Relaxed point defects in Co2AlSc3 (Fd-3m)

Each is one defect in a periodic cell, named by the atoms that it adds and removes. Nearby atoms may have rearranged, and its site needn't be the most stable one. Unless it was free, the lattice is the bulk crystal's, which may come from another functional.

One interstitial He atom (Al8Co16HeSc24, net moment 1.2 μB), relaxed in r2SCAN with the lattice free:
49
Lattice="-5.9308 -0.0002 5.9309 5.8737 0.0585 5.8735 0.0586 11.8071 0.0584" pbc="T T T"
Sc -0.86 7.391 1.491
Sc -1.439 10.349 1.964
Co 0.502 0.603 2.362
Al -0.014 3.036 2.955
Co -2.429 3.512 3.478
Co -0.544 5.422 3.482
Sc 1.484 7.424 3.838
Sc -1.494 1.065 4.413
Sc 2.052 4.483 4.411
Sc -1.489 7.869 4.418
Sc 1.032 10.406 4.417
Sc -3.943 10.349 4.467
He -1.452 10.366 4.457
Sc 1.458 1.533 4.989
Sc -4.416 7.391 5.047
Co -0.559 3.531 5.348
Co -2.425 5.422 5.363
Co 3.498 11.335 5.367
Al -2.952 3.036 5.893
Al -0.012 5.903 5.895
Al 2.994 8.907 5.874
Co -3.545 0.603 6.409
Co 2.389 6.517 6.411
Co -5.3 2.354 6.537
Co 0.621 8.291 6.528
Sc 4.385 4.529 6.761
Sc -1.49 10.406 6.939
Sc 3.804 1.561 7.336
Sc -0.917 1.533 7.365
Sc 1.459 3.882 7.366
Sc -4.445 5.071 7.393
Sc -2.068 7.424 7.39
Sc -4.416 9.793 7.421
Sc 1.484 10.966 7.391
Sc -1.496 4.483 7.959
Co -3.541 2.484 8.297
Co 0.504 6.517 8.296
Co 2.386 8.407 8.293
Al -3.004 0.091 8.834
Al 2.91 5.969 8.817
Al -0.033 8.908 8.901
Co -2.429 9.469 9.409
Co -0.54 11.335 9.405
Sc 1.429 1.561 9.711
Sc -1.547 2.142 10.291
Sc 0.854 4.529 10.291
Sc -1.498 6.849 10.339
Co -0.554 9.479 11.284
Al -0.093 0.076 11.744
